Relaxed structures: P63/mmc MoS2(0001) on R-3m Ba2PCl(0001)

9 cells of MoS2(0001) on 4 of Ba2PCl(0001), with [1-210] along [11-20]; the film is strained by −2.5% and −2.5% in the plane and +1.9% along its normal. The learned potential PET-MAD placed the film on the substrate, for up to three pairs of terminations. DFT then relaxed up to 6 Å on each side of the interface, with the rest of the substrate held and the rest of the film rigid, and the same atoms of each slab alone.

The interface (24 Ba, 12 Cl, 36 Mo, 12 P and 72 S atoms), relaxed in r2SCAN+rVV10:
156
Lattice="-4.6446 8.0446 0 -4.6446 -8.0446 0 0 0 60.48" pbc="T T F"
Cl -4.577 -2.722 7.19
Cl -2.254 1.3 7.19
Ba -6.854 -4.092 8.906
Ba -4.532 -0.069 8.906
Ba -2.426 -3.965 9.057
Ba -0.104 0.057 9.057
P -6.978 -1.339 10.62
P -4.656 2.683 10.62
P -4.64 -5.369 10.736
P -2.317 -1.347 10.736
Ba -6.925 1.31 12.334
Ba -4.603 5.333 12.334
Ba -4.689 -2.659 12.364
Ba -2.367 1.364 12.364
Cl -2.322 -4.022 14.434
Cl -4.645 0 14.434
Cl 0 0 14.434
Cl -2.322 4.022 14.434
Ba -4.645 -5.363 16.47
Ba -6.967 -1.341 16.47
Ba -2.322 -1.341 16.47
Ba -4.645 2.682 16.47
P -4.645 -2.682 18.155
P -6.967 1.341 18.155
P -2.322 1.341 18.155
P -4.645 5.363 18.155
Ba -2.322 -4.022 19.84
Ba -4.645 0 19.84
Ba 0 0 19.84
Ba -2.322 4.022 19.84
Cl -4.645 -5.363 21.876
Cl -6.967 -1.341 21.876
Cl -2.322 -1.341 21.876
Cl -4.645 2.682 21.876
Ba -4.666 -2.676 23.897
Ba -6.966 1.339 23.915
Ba -2.343 1.346 23.891
Ba -4.647 5.354 23.916
P -6.95 -4.048 25.576
P -2.362 -4.003 25.581
P -4.622 -0.009 25.573
P -0.036 0.017 25.562
Ba -4.619 -5.389 27.268
Ba -2.294 -1.353 27.266
Ba -7.019 -1.318 27.279
Ba -4.71 2.714 27.31
Cl -7.003 1.319 28.747
Cl -4.656 5.399 28.743
S -4.02 -6.594 31.489
S -5.555 -3.926 31.471
S -2.449 -3.923 31.46
S -7.098 -1.24 31.471
S -3.999 -1.233 31.47
S -0.92 -1.228 31.488
S -2.461 1.448 31.486
S -5.523 1.452 31.508
S -3.995 4.096 31.509
Mo -3.998 -3.029 33.047
Mo -5.553 -5.707 33.071
Mo -7.099 -3.025 33.062
Mo -8.65 -0.343 33.056
Mo -5.552 -0.346 33.061
Mo -2.456 -0.343 33.07
Mo -7.099 2.338 33.055
Mo -3.997 2.334 33.099
Mo -5.552 5.017 33.055
S -4 -6.602 34.644
S -5.544 -3.912 34.64
S -2.456 -3.919 34.635
S -7.102 -1.236 34.64
S -4.006 -1.247 34.639
S -0.904 -1.241 34.643
S -5.563 1.437 34.656
S -2.444 1.437 34.665
S -4.004 4.137 34.657
S -5.553 -5.708 37.767
S -7.101 -3.027 37.767
S -4.005 -3.027 37.767
S -8.65 -0.345 37.767
S -5.553 -0.345 37.767
S -2.457 -0.345 37.767
S -7.101 2.336 37.767
S -4.005 2.336 37.767
S -5.553 5.018 37.767
Mo -4.005 -6.602 39.346
Mo -5.553 -3.921 39.346
Mo -2.457 -3.921 39.346
Mo -7.101 -1.239 39.346
Mo -4.005 -1.239 39.346
Mo -0.908 -1.239 39.346
Mo -5.553 1.442 39.346
Mo -2.457 1.442 39.346
Mo -4.005 4.124 39.346
S -5.553 -5.708 40.925
S -7.102 -3.026 40.925
S -4.005 -3.026 40.925
S -8.65 -0.345 40.925
S -5.553 -0.345 40.925
S -2.457 -0.345 40.925
S -7.102 2.337 40.925
S -4.005 2.337 40.925
S -5.553 5.018 40.925
S -4.005 -6.602 44.082
S -5.553 -3.921 44.082
S -2.456 -3.921 44.082
S -7.101 -1.239 44.082
S -4.005 -1.239 44.082
S -0.908 -1.239 44.082
S -5.553 1.443 44.082
S -2.456 1.442 44.082
S -4.005 4.124 44.082
Mo -5.553 -5.708 45.662
Mo -7.101 -3.027 45.662
Mo -4.005 -3.027 45.662
Mo -8.649 -0.345 45.662
Mo -5.553 -0.345 45.662
Mo -2.456 -0.345 45.662
Mo -7.101 2.336 45.662
Mo -4.005 2.336 45.662
Mo -5.553 5.018 45.662
S -4.005 -6.602 47.241
S -5.553 -3.92 47.241
S -2.457 -3.92 47.241
S -7.101 -1.239 47.241
S -4.005 -1.239 47.241
S -0.909 -1.239 47.241
S -5.553 1.443 47.241
S -2.457 1.443 47.241
S -4.005 4.124 47.241
S -5.559 -5.715 50.281
S -7.107 -3.033 50.281
S -4.011 -3.033 50.281
S -8.655 -0.351 50.281
S -5.559 -0.351 50.281
S -2.462 -0.351 50.281
S -7.107 2.33 50.281
S -4.011 2.33 50.281
S -5.559 5.012 50.281
Mo -4.009 -6.609 51.86
Mo -5.557 -3.928 51.86
Mo -2.461 -3.928 51.86
Mo -7.106 -1.246 51.86
Mo -4.009 -1.246 51.86
Mo -0.913 -1.246 51.86
Mo -5.557 1.435 51.86
Mo -2.461 1.435 51.86
Mo -4.009 4.117 51.86
S -5.558 -5.714 53.439
S -7.106 -3.032 53.439
S -4.01 -3.032 53.439
S -8.654 -0.351 53.439
S -5.558 -0.351 53.439
S -2.461 -0.35 53.439
S -7.106 2.331 53.439
S -4.01 2.331 53.439
S -5.558 5.013 53.439

The strained slab of P63/mmc MoS2(0001) alone (36 Mo and 72 S atoms), relaxed in r2SCAN+rVV10:
108
Lattice="-4.6446 8.0446 0 -4.6446 -8.0446 0 0 0 35.84" pbc="T T F"
S -4.016 -6.594 6.985
S -5.564 -3.912 6.985
S -2.468 -3.912 6.985
S -7.112 -1.231 6.985
S -4.016 -1.23 6.985
S -0.92 -1.231 6.985
S -5.564 1.45 6.985
S -2.468 1.451 6.985
S -4.016 4.132 6.985
Mo -5.566 -5.701 8.564
Mo -7.114 -3.02 8.564
Mo -4.017 -3.02 8.564
Mo -8.662 -0.338 8.564
Mo -5.566 -0.338 8.564
Mo -2.469 -0.338 8.564
Mo -7.114 2.343 8.564
Mo -4.017 2.343 8.564
Mo -5.566 5.025 8.564
S -4.018 -6.594 10.142
S -5.566 -3.912 10.143
S -2.47 -3.912 10.142
S -7.114 -1.231 10.143
S -4.018 -1.231 10.143
S -0.921 -1.231 10.142
S -5.566 1.451 10.143
S -2.469 1.451 10.143
S -4.017 4.132 10.142
S -5.556 -5.701 13.183
S -7.104 -3.02 13.183
S -4.008 -3.02 13.183
S -8.653 -0.338 13.183
S -5.556 -0.338 13.183
S -2.46 -0.338 13.183
S -7.104 2.344 13.183
S -4.008 2.344 13.183
S -5.556 5.025 13.183
Mo -4.008 -6.595 14.762
Mo -5.556 -3.914 14.762
Mo -2.46 -3.914 14.762
Mo -7.104 -1.232 14.762
Mo -4.008 -1.232 14.762
Mo -0.911 -1.232 14.762
Mo -5.556 1.449 14.762
Mo -2.46 1.449 14.762
Mo -4.008 4.131 14.762
S -5.556 -5.701 16.341
S -7.105 -3.019 16.341
S -4.008 -3.019 16.341
S -8.653 -0.338 16.341
S -5.556 -0.338 16.341
S -2.46 -0.338 16.341
S -7.105 2.344 16.341
S -4.008 2.344 16.341
S -5.556 5.025 16.341
S -4.008 -6.595 19.498
S -5.556 -3.914 19.498
S -2.459 -3.914 19.498
S -7.104 -1.232 19.498
S -4.008 -1.232 19.498
S -0.911 -1.232 19.498
S -5.556 1.45 19.498
S -2.459 1.45 19.498
S -4.008 4.131 19.498
Mo -5.556 -5.701 21.078
Mo -7.104 -3.02 21.078
Mo -4.008 -3.02 21.078
Mo -8.652 -0.338 21.078
Mo -5.556 -0.338 21.078
Mo -2.459 -0.338 21.078
Mo -7.104 2.343 21.078
Mo -4.008 2.343 21.078
Mo -5.556 5.025 21.078
S -4.008 -6.595 22.657
S -5.556 -3.913 22.657
S -2.46 -3.913 22.657
S -7.104 -1.232 22.657
S -4.008 -1.232 22.657
S -0.912 -1.232 22.657
S -2.46 1.45 22.657
S -5.556 1.45 22.657
S -4.008 4.131 22.657
S -5.562 -5.707 25.697
S -7.11 -3.026 25.697
S -4.014 -3.026 25.697
S -8.658 -0.344 25.697
S -5.562 -0.344 25.697
S -2.465 -0.344 25.697
S -7.11 2.337 25.697
S -4.014 2.337 25.697
S -5.562 5.019 25.697
Mo -4.012 -6.602 27.276
Mo -5.56 -3.921 27.276
Mo -2.464 -3.921 27.276
Mo -7.109 -1.239 27.276
Mo -4.012 -1.239 27.276
Mo -0.916 -1.239 27.276
Mo -5.56 1.442 27.276
Mo -2.464 1.442 27.276
Mo -4.012 4.124 27.276
S -5.561 -5.707 28.855
S -7.109 -3.025 28.855
S -4.013 -3.025 28.855
S -8.657 -0.343 28.855
S -5.561 -0.343 28.855
S -2.465 -0.343 28.855
S -7.109 2.338 28.855
S -4.013 2.338 28.855
S -5.561 5.02 28.855
